Relaxed structures from a DFT study of an adlayer of atomic Al on Ir(100)

They can include metastable forms and reference structures, such as a clean host or a free molecule. Learned potentials proposed many of the starting structures, and made any amorphous part.

A slab (Al8Ir80), relaxed in rev-vdW-DF2 with the first 48 atoms held:
88
Lattice="10.9144 0 0 0 10.9144 0 0 0 22.5" pbc="T T F"
Ir 0 0 6
Ir 2.729 0 6
Ir 5.457 0 6
Ir 8.186 0 6
Ir 0 2.729 6
Ir 2.729 2.729 6
Ir 5.457 2.729 6
Ir 8.186 2.729 6
Ir 0 5.457 6
Ir 2.729 5.457 6
Ir 5.457 5.457 6
Ir 8.186 5.457 6
Ir 0 8.186 6
Ir 2.729 8.186 6
Ir 5.457 8.186 6
Ir 8.186 8.186 6
Ir 1.364 1.364 7.929
Ir 4.093 1.364 7.929
Ir 6.822 1.364 7.929
Ir 9.55 1.364 7.929
Ir 1.364 4.093 7.929
Ir 4.093 4.093 7.929
Ir 6.822 4.093 7.929
Ir 9.55 4.093 7.929
Ir 1.364 6.822 7.929
Ir 4.093 6.822 7.929
Ir 6.822 6.822 7.929
Ir 9.55 6.822 7.929
Ir 1.364 9.55 7.929
Ir 4.093 9.55 7.929
Ir 6.822 9.55 7.929
Ir 9.55 9.55 7.929
Ir 0 0 9.859
Ir 2.729 0 9.859
Ir 5.457 0 9.859
Ir 8.186 0 9.859
Ir 0 2.729 9.859
Ir 2.729 2.729 9.859
Ir 5.457 2.729 9.859
Ir 8.186 2.729 9.859
Ir 0 5.457 9.859
Ir 2.729 5.457 9.859
Ir 5.457 5.457 9.859
Ir 8.186 5.457 9.859
Ir 0 8.186 9.859
Ir 2.729 8.186 9.859
Ir 5.457 8.186 9.859
Ir 8.186 8.186 9.859
Ir 1.364 1.348 11.802
Ir 6.821 1.348 11.802
Ir 4.093 1.387 11.809
Ir 9.55 1.387 11.809
Ir 1.364 4.07 11.81
Ir 4.093 4.109 11.802
Ir 6.822 4.07 11.809
Ir 9.55 4.109 11.802
Ir 1.364 6.844 11.809
Ir 4.093 6.805 11.802
Ir 6.822 6.844 11.809
Ir 9.55 6.805 11.802
Ir 4.093 9.527 11.809
Ir 9.55 9.527 11.81
Ir 1.364 9.567 11.802
Ir 6.821 9.567 11.802
Ir 2.763 0 13.686
Ir 5.423 0 13.686
Ir 8.22 0 13.686
Ir 10.88 0 13.687
Ir 0 2.728 13.708
Ir 2.729 2.729 13.708
Ir 5.457 2.729 13.708
Ir 8.186 2.728 13.708
Ir 0.034 5.457 13.686
Ir 2.694 5.457 13.686
Ir 5.491 5.457 13.686
Ir 8.151 5.457 13.686
Ir 0 8.185 13.708
Ir 2.729 8.185 13.708
Ir 5.457 8.186 13.708
Ir 8.186 8.186 13.708
Al 1.365 1.388 15.295
Al 6.821 1.388 15.295
Al 4.093 4.07 15.295
Al 9.55 4.069 15.295
Al 4.094 6.844 15.295
Al 9.55 6.845 15.295
Al 1.365 9.526 15.295
Al 6.822 9.526 15.295

A slab (Al8Ir80), relaxed in rev-vdW-DF2 with the first 48 atoms held:
88
Lattice="10.9144 0 0 0 10.9144 0 0 0 22.5" pbc="T T F"
Ir 0 0 6
Ir 2.729 0 6
Ir 5.457 0 6
Ir 8.186 0 6
Ir 0 2.729 6
Ir 2.729 2.729 6
Ir 5.457 2.729 6
Ir 8.186 2.729 6
Ir 0 5.457 6
Ir 2.729 5.457 6
Ir 5.457 5.457 6
Ir 8.186 5.457 6
Ir 0 8.186 6
Ir 2.729 8.186 6
Ir 5.457 8.186 6
Ir 8.186 8.186 6
Ir 1.364 1.364 7.929
Ir 4.093 1.364 7.929
Ir 6.822 1.364 7.929
Ir 9.55 1.364 7.929
Ir 1.364 4.093 7.929
Ir 4.093 4.093 7.929
Ir 6.822 4.093 7.929
Ir 9.55 4.093 7.929
Ir 1.364 6.822 7.929
Ir 4.093 6.822 7.929
Ir 6.822 6.822 7.929
Ir 9.55 6.822 7.929
Ir 1.364 9.55 7.929
Ir 4.093 9.55 7.929
Ir 6.822 9.55 7.929
Ir 9.55 9.55 7.929
Ir 0 0 9.859
Ir 2.729 0 9.859
Ir 5.457 0 9.859
Ir 8.186 0 9.859
Ir 0 2.729 9.859
Ir 2.729 2.729 9.859
Ir 5.457 2.729 9.859
Ir 8.186 2.729 9.859
Ir 0 5.457 9.859
Ir 2.729 5.457 9.859
Ir 5.457 5.457 9.859
Ir 8.186 5.457 9.859
Ir 0 8.186 9.859
Ir 2.729 8.186 9.859
Ir 5.457 8.186 9.859
Ir 8.186 8.186 9.859
Ir 1.364 1.364 11.779
Ir 4.093 1.364 11.834
Ir 6.821 1.364 11.779
Ir 9.55 1.364 11.834
Ir 1.364 4.093 11.834
Ir 4.093 4.093 11.779
Ir 6.821 4.093 11.834
Ir 9.55 4.093 11.779
Ir 1.364 6.821 11.779
Ir 4.093 6.822 11.834
Ir 6.822 6.822 11.779
Ir 9.55 6.822 11.834
Ir 1.364 9.55 11.834
Ir 4.093 9.55 11.779
Ir 6.822 9.55 11.834
Ir 9.55 9.55 11.779
Ir 0 0 13.702
Ir 2.729 0 13.702
Ir 5.457 0 13.701
Ir 8.186 0 13.701
Ir 0 2.729 13.701
Ir 2.729 2.729 13.701
Ir 5.457 2.729 13.701
Ir 8.186 2.728 13.701
Ir -0.001 5.457 13.701
Ir 2.729 5.457 13.702
Ir 5.457 5.457 13.702
Ir 8.186 5.457 13.701
Ir 0 8.186 13.702
Ir 2.729 8.186 13.701
Ir 5.457 8.186 13.701
Ir 8.185 8.186 13.702
Al 1.364 1.364 15.275
Al 6.821 1.365 15.275
Al 4.094 4.093 15.275
Al 9.549 4.092 15.275
Al 1.364 6.821 15.275
Al 6.821 6.82 15.275
Al 9.549 9.55 15.275
Al 4.093 9.55 15.275

A slab (Al8Ir80), relaxed in rev-vdW-DF2 with the first 48 atoms held:
88
Lattice="10.9144 0 0 0 10.9144 0 0 0 22.5" pbc="T T F"
Ir 0 0 6
Ir 2.729 0 6
Ir 5.457 0 6
Ir 8.186 0 6
Ir 0 2.729 6
Ir 2.729 2.729 6
Ir 5.457 2.729 6
Ir 8.186 2.729 6
Ir 0 5.457 6
Ir 2.729 5.457 6
Ir 5.457 5.457 6
Ir 8.186 5.457 6
Ir 0 8.186 6
Ir 2.729 8.186 6
Ir 5.457 8.186 6
Ir 8.186 8.186 6
Ir 1.364 1.364 7.929
Ir 4.093 1.364 7.929
Ir 6.822 1.364 7.929
Ir 9.55 1.364 7.929
Ir 1.364 4.093 7.929
Ir 4.093 4.093 7.929
Ir 6.822 4.093 7.929
Ir 9.55 4.093 7.929
Ir 1.364 6.822 7.929
Ir 4.093 6.822 7.929
Ir 6.822 6.822 7.929
Ir 9.55 6.822 7.929
Ir 1.364 9.55 7.929
Ir 4.093 9.55 7.929
Ir 6.822 9.55 7.929
Ir 9.55 9.55 7.929
Ir 0 0 9.859
Ir 2.729 0 9.859
Ir 5.457 0 9.859
Ir 8.186 0 9.859
Ir 0 2.729 9.859
Ir 2.729 2.729 9.859
Ir 5.457 2.729 9.859
Ir 8.186 2.729 9.859
Ir 0 5.457 9.859
Ir 2.729 5.457 9.859
Ir 5.457 5.457 9.859
Ir 8.186 5.457 9.859
Ir 0 8.186 9.859
Ir 2.729 8.186 9.859
Ir 5.457 8.186 9.859
Ir 8.186 8.186 9.859
Ir 1.364 1.364 11.776
Ir 4.093 1.364 11.844
Ir 6.821 1.364 11.776
Ir 9.55 1.364 11.843
Ir 1.364 4.073 11.806
Ir 4.093 4.11 11.808
Ir 6.821 4.073 11.805
Ir 9.55 4.11 11.808
Ir 1.364 6.822 11.775
Ir 4.093 6.821 11.827
Ir 6.822 6.821 11.775
Ir 9.55 6.822 11.827
Ir 4.093 9.533 11.808
Ir 9.55 9.533 11.808
Ir 1.364 9.57 11.805
Ir 6.822 9.57 11.805
Ir 0.006 2.735 13.704
Ir 2.722 2.735 13.704
Ir 5.463 2.735 13.704
Ir 8.18 2.735 13.704
Ir 0.038 5.463 13.694
Ir 2.69 5.463 13.694
Ir 5.496 5.463 13.694
Ir 8.148 5.462 13.694
Ir 0.038 8.181 13.694
Ir 2.69 8.18 13.694
Ir 5.495 8.18 13.694
Ir 8.148 8.18 13.694
Ir 0.006 10.908 13.704
Ir 2.723 10.908 13.704
Ir 5.463 10.908 13.704
Ir 8.18 10.908 13.704
Al 1.364 1.364 15.279
Al 6.822 1.364 15.279
Al 4.093 4.058 15.29
Al 9.55 4.058 15.29
Al 4.093 6.822 15.307
Al 9.55 6.821 15.307
Al 4.093 9.585 15.291
Al 9.55 9.585 15.29

A slab (Al8Ir80), relaxed in rev-vdW-DF2 with the first 48 atoms held:
88
Lattice="10.9144 0 0 0 10.9144 0 0 0 22.5" pbc="T T F"
Ir 0 0 6
Ir 2.729 0 6
Ir 5.457 0 6
Ir 8.186 0 6
Ir 0 2.729 6
Ir 2.729 2.729 6
Ir 5.457 2.729 6
Ir 8.186 2.729 6
Ir 0 5.457 6
Ir 2.729 5.457 6
Ir 5.457 5.457 6
Ir 8.186 5.457 6
Ir 0 8.186 6
Ir 2.729 8.186 6
Ir 5.457 8.186 6
Ir 8.186 8.186 6
Ir 1.364 1.364 7.929
Ir 4.093 1.364 7.929
Ir 6.822 1.364 7.929
Ir 9.55 1.364 7.929
Ir 1.364 4.093 7.929
Ir 4.093 4.093 7.929
Ir 6.822 4.093 7.929
Ir 9.55 4.093 7.929
Ir 1.364 6.822 7.929
Ir 4.093 6.822 7.929
Ir 6.822 6.822 7.929
Ir 9.55 6.822 7.929
Ir 1.364 9.55 7.929
Ir 4.093 9.55 7.929
Ir 6.822 9.55 7.929
Ir 9.55 9.55 7.929
Ir 0 0 9.859
Ir 2.729 0 9.859
Ir 5.457 0 9.859
Ir 8.186 0 9.859
Ir 0 2.729 9.859
Ir 2.729 2.729 9.859
Ir 5.457 2.729 9.859
Ir 8.186 2.729 9.859
Ir 0 5.457 9.859
Ir 2.729 5.457 9.859
Ir 5.457 5.457 9.859
Ir 8.186 5.457 9.859
Ir 0 8.186 9.859
Ir 2.729 8.186 9.859
Ir 5.457 8.186 9.859
Ir 8.186 8.186 9.859
Ir 1.373 1.373 11.796
Ir 4.085 1.351 11.822
Ir 6.815 1.371 11.786
Ir 9.561 1.353 11.826
Ir 1.352 4.085 11.822
Ir 4.102 4.102 11.796
Ir 6.832 4.082 11.811
Ir 9.543 4.099 11.786
Ir 1.372 6.815 11.786
Ir 4.083 6.832 11.811
Ir 6.812 6.812 11.796
Ir 9.563 6.829 11.822
Ir 4.099 9.543 11.786
Ir 9.541 9.541 11.796
Ir 1.353 9.561 11.826
Ir 6.829 9.563 11.822
Ir 0 0 13.714
Ir 5.457 0 13.7
Ir 8.185 0.003 13.708
Ir 5.429 2.728 13.697
Ir 8.197 2.717 13.711
Ir 10.912 2.729 13.708
Ir 2.752 2.751 13.658
Ir 2.728 5.429 13.697
Ir 0 5.457 13.7
Ir 5.457 5.457 13.699
Ir 8.187 5.485 13.697
Ir 0.003 8.185 13.708
Ir 2.717 8.197 13.711
Ir 5.485 8.186 13.697
Ir 8.163 8.163 13.658
Ir 2.73 10.912 13.708
Al 6.792 1.319 15.306
Al 1.395 1.395 15.263
Al 6.765 4.149 15.335
Al 9.595 4.122 15.306
Al 1.32 6.792 15.306
Al 4.149 6.765 15.335
Al 9.52 9.52 15.263
Al 4.122 9.595 15.306

A slab (Al10Ir80), relaxed in rev-vdW-DF2 with the first 48 atoms held:
90
Lattice="10.9144 0 0 0 10.9144 0 0 0 22.5" pbc="T T F"
Ir 0 0 6
Ir 2.729 0 6
Ir 5.457 0 6
Ir 8.186 0 6
Ir 0 2.729 6
Ir 2.729 2.729 6
Ir 5.457 2.729 6
Ir 8.186 2.729 6
Ir 0 5.457 6
Ir 2.729 5.457 6
Ir 5.457 5.457 6
Ir 8.186 5.457 6
Ir 0 8.186 6
Ir 2.729 8.186 6
Ir 5.457 8.186 6
Ir 8.186 8.186 6
Ir 1.364 1.364 7.929
Ir 4.093 1.364 7.929
Ir 6.822 1.364 7.929
Ir 9.55 1.364 7.929
Ir 1.364 4.093 7.929
Ir 4.093 4.093 7.929
Ir 6.822 4.093 7.929
Ir 9.55 4.093 7.929
Ir 1.364 6.822 7.929
Ir 4.093 6.822 7.929
Ir 6.822 6.822 7.929
Ir 9.55 6.822 7.929
Ir 1.364 9.55 7.929
Ir 4.093 9.55 7.929
Ir 6.822 9.55 7.929
Ir 9.55 9.55 7.929
Ir 0 0 9.859
Ir 2.729 0 9.859
Ir 5.457 0 9.859
Ir 8.186 0 9.859
Ir 0 2.729 9.859
Ir 2.729 2.729 9.859
Ir 5.457 2.729 9.859
Ir 8.186 2.729 9.859
Ir 0 5.457 9.859
Ir 2.729 5.457 9.859
Ir 5.457 5.457 9.859
Ir 8.186 5.457 9.859
Ir 0 8.186 9.859
Ir 2.729 8.186 9.859
Ir 5.457 8.186 9.859
Ir 8.186 8.186 9.859
Ir 1.363 1.364 11.829
Ir 4.094 1.365 11.773
Ir 6.82 1.364 11.844
Ir 9.547 1.364 11.772
Ir 1.364 4.095 11.773
Ir 4.092 4.093 11.82
Ir 6.82 4.091 11.772
Ir 9.549 4.093 11.819
Ir 1.363 6.822 11.844
Ir 4.09 6.821 11.771
Ir 6.821 6.822 11.829
Ir 9.551 6.822 11.773
Ir 1.363 9.548 11.773
Ir 9.549 9.55 11.82
Ir 4.092 9.55 11.819
Ir 6.821 9.552 11.772
Ir 2.735 2.735 13.721
Ir 5.449 2.738 13.702
Ir 8.195 2.737 13.697
Ir 10.906 2.737 13.721
Ir 2.738 5.449 13.701
Ir 8.194 5.45 13.72
Ir 10.906 5.448 13.698
Ir 5.451 5.451 13.72
Ir 2.738 8.194 13.697
Ir 5.449 8.194 13.72
Ir 8.192 8.192 13.72
Ir 10.906 8.195 13.702
Ir 2.737 10.906 13.721
Ir 5.449 10.905 13.698
Ir 8.195 10.906 13.701
Ir 10.907 10.907 13.72
Al 4.181 1.363 15.322
Al 9.461 1.366 15.326
Al 6.822 4.006 15.324
Al 1.362 4.181 15.324
Al 4.005 6.823 15.326
Al 9.636 6.82 15.322
Al 1.365 9.461 15.324
Al 6.819 9.637 15.324
Al 1.363 1.363 15.442
Al 6.82 6.823 15.445

A slab (Al10Ir80), relaxed in rev-vdW-DF2 with the first 48 atoms held:
90
Lattice="10.9144 0 0 0 10.9144 0 0 0 22.5" pbc="T T F"
Ir 0 0 6
Ir 2.729 0 6
Ir 5.457 0 6
Ir 8.186 0 6
Ir 0 2.729 6
Ir 2.729 2.729 6
Ir 5.457 2.729 6
Ir 8.186 2.729 6
Ir 0 5.457 6
Ir 2.729 5.457 6
Ir 5.457 5.457 6
Ir 8.186 5.457 6
Ir 0 8.186 6
Ir 2.729 8.186 6
Ir 5.457 8.186 6
Ir 8.186 8.186 6
Ir 1.364 1.364 7.929
Ir 4.093 1.364 7.929
Ir 6.822 1.364 7.929
Ir 9.55 1.364 7.929
Ir 1.364 4.093 7.929
Ir 4.093 4.093 7.929
Ir 6.822 4.093 7.929
Ir 9.55 4.093 7.929
Ir 1.364 6.822 7.929
Ir 4.093 6.822 7.929
Ir 6.822 6.822 7.929
Ir 9.55 6.822 7.929
Ir 1.364 9.55 7.929
Ir 4.093 9.55 7.929
Ir 6.822 9.55 7.929
Ir 9.55 9.55 7.929
Ir 0 0 9.859
Ir 2.729 0 9.859
Ir 5.457 0 9.859
Ir 8.186 0 9.859
Ir 0 2.729 9.859
Ir 2.729 2.729 9.859
Ir 5.457 2.729 9.859
Ir 8.186 2.729 9.859
Ir 0 5.457 9.859
Ir 2.729 5.457 9.859
Ir 5.457 5.457 9.859
Ir 8.186 5.457 9.859
Ir 0 8.186 9.859
Ir 2.729 8.186 9.859
Ir 5.457 8.186 9.859
Ir 8.186 8.186 9.859
Ir 1.363 1.363 11.774
Ir 4.1 1.357 11.825
Ir 6.822 1.365 11.771
Ir 9.545 1.359 11.832
Ir 1.37 4.087 11.819
Ir 4.094 4.094 11.774
Ir 6.816 4.088 11.832
Ir 9.547 4.09 11.774
Ir 1.367 6.824 11.774
Ir 4.099 6.827 11.832
Ir 6.82 6.821 11.774
Ir 9.544 6.827 11.819
Ir 4.093 9.55 11.772
Ir 1.37 9.556 11.832
Ir 6.814 9.557 11.825
Ir 9.551 9.551 11.774
Ir 0 0 13.701
Ir 2.734 0.006 13.699
Ir 5.457 0 13.698
Ir 2.737 2.72 13.715
Ir 5.451 2.724 13.699
Ir 8.187 2.73 13.699
Ir 10.912 2.727 13.722
Ir 0 5.457 13.724
Ir 2.731 5.46 13.722
Ir 5.457 5.457 13.701
Ir 8.184 5.455 13.722
Ir 0.003 8.188 13.722
Ir 2.727 8.185 13.699
Ir 5.463 8.191 13.699
Ir 8.177 8.195 13.715
Ir 8.181 10.909 13.699
Al 1.368 1.274 15.325
Al 6.82 1.363 15.27
Al 4.183 4.089 15.325
Al 6.731 6.825 15.325
Al 4.094 9.551 15.27
Al 9.547 9.64 15.325
Al 9.458 4 15.383
Al 1.457 6.914 15.383
Al 1.381 4.076 15.459
Al 9.534 6.838 15.459

A slab (Al10Ir80), relaxed in rev-vdW-DF2 with the first 48 atoms held:
90
Lattice="10.9144 0 0 0 10.9144 0 0 0 22.5" pbc="T T F"
Ir 0 0 6
Ir 2.729 0 6
Ir 5.457 0 6
Ir 8.186 0 6
Ir 0 2.729 6
Ir 2.729 2.729 6
Ir 5.457 2.729 6
Ir 8.186 2.729 6
Ir 0 5.457 6
Ir 2.729 5.457 6
Ir 5.457 5.457 6
Ir 8.186 5.457 6
Ir 0 8.186 6
Ir 2.729 8.186 6
Ir 5.457 8.186 6
Ir 8.186 8.186 6
Ir 1.364 1.364 7.929
Ir 4.093 1.364 7.929
Ir 6.822 1.364 7.929
Ir 9.55 1.364 7.929
Ir 1.364 4.093 7.929
Ir 4.093 4.093 7.929
Ir 6.822 4.093 7.929
Ir 9.55 4.093 7.929
Ir 1.364 6.822 7.929
Ir 4.093 6.822 7.929
Ir 6.822 6.822 7.929
Ir 9.55 6.822 7.929
Ir 1.364 9.55 7.929
Ir 4.093 9.55 7.929
Ir 6.822 9.55 7.929
Ir 9.55 9.55 7.929
Ir 0 0 9.859
Ir 2.729 0 9.859
Ir 5.457 0 9.859
Ir 8.186 0 9.859
Ir 0 2.729 9.859
Ir 2.729 2.729 9.859
Ir 5.457 2.729 9.859
Ir 8.186 2.729 9.859
Ir 0 5.457 9.859
Ir 2.729 5.457 9.859
Ir 5.457 5.457 9.859
Ir 8.186 5.457 9.859
Ir 0 8.186 9.859
Ir 2.729 8.186 9.859
Ir 5.457 8.186 9.859
Ir 8.186 8.186 9.859
Ir 1.365 1.364 11.77
Ir 4.093 1.364 11.839
Ir 6.821 1.364 11.77
Ir 9.55 1.364 11.839
Ir 1.364 4.084 11.819
Ir 4.093 4.092 11.775
Ir 6.821 4.084 11.819
Ir 9.55 4.092 11.775
Ir 1.364 6.821 11.775
Ir 4.093 6.822 11.833
Ir 6.822 6.822 11.775
Ir 9.55 6.822 11.834
Ir 1.364 9.559 11.819
Ir 4.093 9.551 11.775
Ir 6.822 9.559 11.82
Ir 9.55 9.551 11.775
Ir 0.004 2.733 13.699
Ir 2.725 2.732 13.698
Ir 5.461 2.732 13.699
Ir 8.182 2.732 13.698
Ir 0.011 5.447 13.722
Ir 2.718 5.447 13.723
Ir 5.468 5.447 13.723
Ir 8.175 5.446 13.722
Ir 0.011 8.197 13.723
Ir 2.718 8.197 13.721
Ir 5.468 8.197 13.723
Ir 8.175 8.196 13.723
Ir 0.004 10.911 13.699
Ir 2.725 10.911 13.698
Ir 5.461 10.911 13.698
Ir 8.182 10.911 13.698
Al 1.365 1.363 15.272
Al 6.821 1.364 15.271
Al 4.094 3.999 15.322
Al 9.551 3.997 15.321
Al 4.092 9.645 15.322
Al 9.551 9.644 15.319
Al 1.365 6.821 15.382
Al 6.821 6.821 15.381
Al 4.093 6.822 15.464
Al 9.55 6.82 15.463

A slab (Al10Ir80), relaxed in rev-vdW-DF2 with the first 48 atoms held:
90
Lattice="10.9144 0 0 0 10.9144 0 0 0 22.5" pbc="T T F"
Ir 0 0 6
Ir 2.729 0 6
Ir 5.457 0 6
Ir 8.186 0 6
Ir 0 2.729 6
Ir 2.729 2.729 6
Ir 5.457 2.729 6
Ir 8.186 2.729 6
Ir 0 5.457 6
Ir 2.729 5.457 6
Ir 5.457 5.457 6
Ir 8.186 5.457 6
Ir 0 8.186 6
Ir 2.729 8.186 6
Ir 5.457 8.186 6
Ir 8.186 8.186 6
Ir 1.364 1.364 7.929
Ir 4.093 1.364 7.929
Ir 6.822 1.364 7.929
Ir 9.55 1.364 7.929
Ir 1.364 4.093 7.929
Ir 4.093 4.093 7.929
Ir 6.822 4.093 7.929
Ir 9.55 4.093 7.929
Ir 1.364 6.822 7.929
Ir 4.093 6.822 7.929
Ir 6.822 6.822 7.929
Ir 9.55 6.822 7.929
Ir 1.364 9.55 7.929
Ir 4.093 9.55 7.929
Ir 6.822 9.55 7.929
Ir 9.55 9.55 7.929
Ir 0 0 9.859
Ir 2.729 0 9.859
Ir 5.457 0 9.859
Ir 8.186 0 9.859
Ir 0 2.729 9.859
Ir 2.729 2.729 9.859
Ir 5.457 2.729 9.859
Ir 8.186 2.729 9.859
Ir 0 5.457 9.859
Ir 2.729 5.457 9.859
Ir 5.457 5.457 9.859
Ir 8.186 5.457 9.859
Ir 0 8.186 9.859
Ir 2.729 8.186 9.859
Ir 5.457 8.186 9.859
Ir 8.186 8.186 9.859
Ir 1.364 1.366 11.782
Ir 4.083 1.356 11.831
Ir 6.822 1.365 11.768
Ir 9.56 1.356 11.831
Ir 1.364 4.08 11.823
Ir 4.098 4.1 11.79
Ir 6.822 4.079 11.802
Ir 9.545 4.1 11.79
Ir 1.364 6.819 11.772
Ir 4.084 6.827 11.818
Ir 6.822 6.823 11.781
Ir 9.559 6.827 11.818
Ir 4.101 9.542 11.787
Ir 9.541 9.542 11.787
Ir 1.364 9.568 11.813
Ir 6.822 9.568 11.812
Ir 5.461 0.001 13.695
Ir 8.182 0.001 13.695
Ir 2.732 2.729 13.707
Ir 5.456 2.722 13.711
Ir 8.186 2.722 13.711
Ir 10.911 2.729 13.707
Ir 0.008 5.454 13.726
Ir 2.721 5.454 13.726
Ir 5.47 5.464 13.715
Ir 8.174 5.464 13.716
Ir 0.016 8.195 13.708
Ir 2.713 8.195 13.708
Ir 5.482 8.186 13.69
Ir 8.161 8.186 13.691
Ir 0.001 10.904 13.707
Ir 2.727 10.904 13.708
Al 6.821 1.286 15.319
Al 1.364 1.36 15.272
Al 4.125 9.611 15.312
Al 9.519 9.611 15.312
Al 4.028 4.02 15.373
Al 9.615 4.02 15.373
Al 6.821 4.136 15.416
Al 1.364 6.83 15.36
Al 4.184 6.847 15.398
Al 9.459 6.848 15.398

A slab (Al12Ir80), relaxed in rev-vdW-DF2 with the first 48 atoms held:
92
Lattice="10.9144 0 0 0 10.9144 0 0 0 22.5" pbc="T T F"
Ir 0 0 6
Ir 2.729 0 6
Ir 5.457 0 6
Ir 8.186 0 6
Ir 0 2.729 6
Ir 2.729 2.729 6
Ir 5.457 2.729 6
Ir 8.186 2.729 6
Ir 0 5.457 6
Ir 2.729 5.457 6
Ir 5.457 5.457 6
Ir 8.186 5.457 6
Ir 0 8.186 6
Ir 2.729 8.186 6
Ir 5.457 8.186 6
Ir 8.186 8.186 6
Ir 1.364 1.364 7.929
Ir 4.093 1.364 7.929
Ir 6.822 1.364 7.929
Ir 9.55 1.364 7.929
Ir 1.364 4.093 7.929
Ir 4.093 4.093 7.929
Ir 6.822 4.093 7.929
Ir 9.55 4.093 7.929
Ir 1.364 6.822 7.929
Ir 4.093 6.822 7.929
Ir 6.822 6.822 7.929
Ir 9.55 6.822 7.929
Ir 1.364 9.55 7.929
Ir 4.093 9.55 7.929
Ir 6.822 9.55 7.929
Ir 9.55 9.55 7.929
Ir 0 0 9.859
Ir 2.729 0 9.859
Ir 5.457 0 9.859
Ir 8.186 0 9.859
Ir 0 2.729 9.859
Ir 2.729 2.729 9.859
Ir 5.457 2.729 9.859
Ir 8.186 2.729 9.859
Ir 0 5.457 9.859
Ir 2.729 5.457 9.859
Ir 5.457 5.457 9.859
Ir 8.186 5.457 9.859
Ir 0 8.186 9.859
Ir 2.729 8.186 9.859
Ir 5.457 8.186 9.859
Ir 8.186 8.186 9.859
Ir 1.364 1.364 11.836
Ir 4.092 1.364 11.77
Ir 6.822 1.364 11.835
Ir 9.55 1.364 11.77
Ir 1.364 4.093 11.77
Ir 4.093 4.093 11.803
Ir 6.822 4.093 11.77
Ir 9.55 4.093 11.803
Ir 1.364 6.821 11.835
Ir 4.093 6.821 11.77
Ir 6.822 6.821 11.836
Ir 9.55 6.821 11.77
Ir 6.822 9.55 11.77
Ir 1.364 9.55 11.77
Ir 4.093 9.55 11.803
Ir 9.55 9.55 11.803
Ir 2.742 2.742 13.721
Ir 5.444 2.741 13.719
Ir 8.199 2.741 13.719
Ir 10.901 2.742 13.722
Ir 2.741 5.444 13.72
Ir 5.444 5.443 13.722
Ir 8.199 5.444 13.722
Ir 10.902 5.444 13.72
Ir 2.741 8.198 13.718
Ir 5.444 8.199 13.722
Ir 8.2 8.199 13.722
Ir 10.902 8.198 13.719
Ir 2.742 10.901 13.722
Ir 5.444 10.901 13.719
Ir 8.198 10.902 13.719
Ir 10.901 10.9 13.722
Al 4.094 1.364 15.373
Al 9.549 1.364 15.372
Al 1.364 4.094 15.373
Al 6.822 4.091 15.373
Al 4.091 6.822 15.373
Al 9.552 6.821 15.373
Al 1.364 9.548 15.373
Al 6.822 9.552 15.373
Al 1.365 1.365 15.472
Al 6.821 1.364 15.473
Al 1.365 6.823 15.473
Al 6.821 6.82 15.472

A slab (Al12Ir80), relaxed in rev-vdW-DF2 with the first 48 atoms held:
92
Lattice="10.9144 0 0 0 10.9144 0 0 0 22.5" pbc="T T F"
Ir 0 0 6
Ir 2.729 0 6
Ir 5.457 0 6
Ir 8.186 0 6
Ir 0 2.729 6
Ir 2.729 2.729 6
Ir 5.457 2.729 6
Ir 8.186 2.729 6
Ir 0 5.457 6
Ir 2.729 5.457 6
Ir 5.457 5.457 6
Ir 8.186 5.457 6
Ir 0 8.186 6
Ir 2.729 8.186 6
Ir 5.457 8.186 6
Ir 8.186 8.186 6
Ir 1.364 1.364 7.929
Ir 4.093 1.364 7.929
Ir 6.822 1.364 7.929
Ir 9.55 1.364 7.929
Ir 1.364 4.093 7.929
Ir 4.093 4.093 7.929
Ir 6.822 4.093 7.929
Ir 9.55 4.093 7.929
Ir 1.364 6.822 7.929
Ir 4.093 6.822 7.929
Ir 6.822 6.822 7.929
Ir 9.55 6.822 7.929
Ir 1.364 9.55 7.929
Ir 4.093 9.55 7.929
Ir 6.822 9.55 7.929
Ir 9.55 9.55 7.929
Ir 0 0 9.859
Ir 2.729 0 9.859
Ir 5.457 0 9.859
Ir 8.186 0 9.859
Ir 0 2.729 9.859
Ir 2.729 2.729 9.859
Ir 5.457 2.729 9.859
Ir 8.186 2.729 9.859
Ir 0 5.457 9.859
Ir 2.729 5.457 9.859
Ir 5.457 5.457 9.859
Ir 8.186 5.457 9.859
Ir 0 8.186 9.859
Ir 2.729 8.186 9.859
Ir 5.457 8.186 9.859
Ir 8.186 8.186 9.859
Ir 1.365 1.365 11.779
Ir 4.093 1.365 11.789
Ir 6.821 1.364 11.779
Ir 9.55 1.364 11.789
Ir 1.364 4.076 11.802
Ir 4.093 4.11 11.802
Ir 6.821 4.076 11.802
Ir 9.55 4.11 11.802
Ir 1.364 6.822 11.788
Ir 4.093 6.822 11.778
Ir 6.822 6.822 11.788
Ir 9.55 6.822 11.779
Ir 4.093 9.534 11.802
Ir 9.55 9.534 11.802
Ir 1.364 9.566 11.803
Ir 6.822 9.567 11.802
Ir 2.738 0.011 13.715
Ir 5.448 0.01 13.717
Ir 8.195 0.011 13.718
Ir 10.906 0.011 13.716
Ir 2.737 2.718 13.717
Ir 5.448 2.718 13.719
Ir 8.195 2.718 13.717
Ir 10.905 2.718 13.718
Ir 0.008 5.468 13.716
Ir 2.72 5.468 13.715
Ir 5.466 5.468 13.717
Ir 8.178 5.469 13.713
Ir 0.009 8.175 13.718
Ir 2.72 8.175 13.717
Ir 5.466 8.174 13.715
Ir 8.177 8.174 13.717
Al 1.365 1.364 15.362
Al 6.821 1.364 15.361
Al 4.092 4.024 15.427
Al 9.551 4.024 15.426
Al 1.365 4.164 15.425
Al 6.823 4.164 15.421
Al 4.094 6.822 15.365
Al 9.55 6.821 15.363
Al 1.365 9.481 15.427
Al 6.82 9.478 15.425
Al 4.093 9.62 15.428
Al 9.55 9.619 15.425
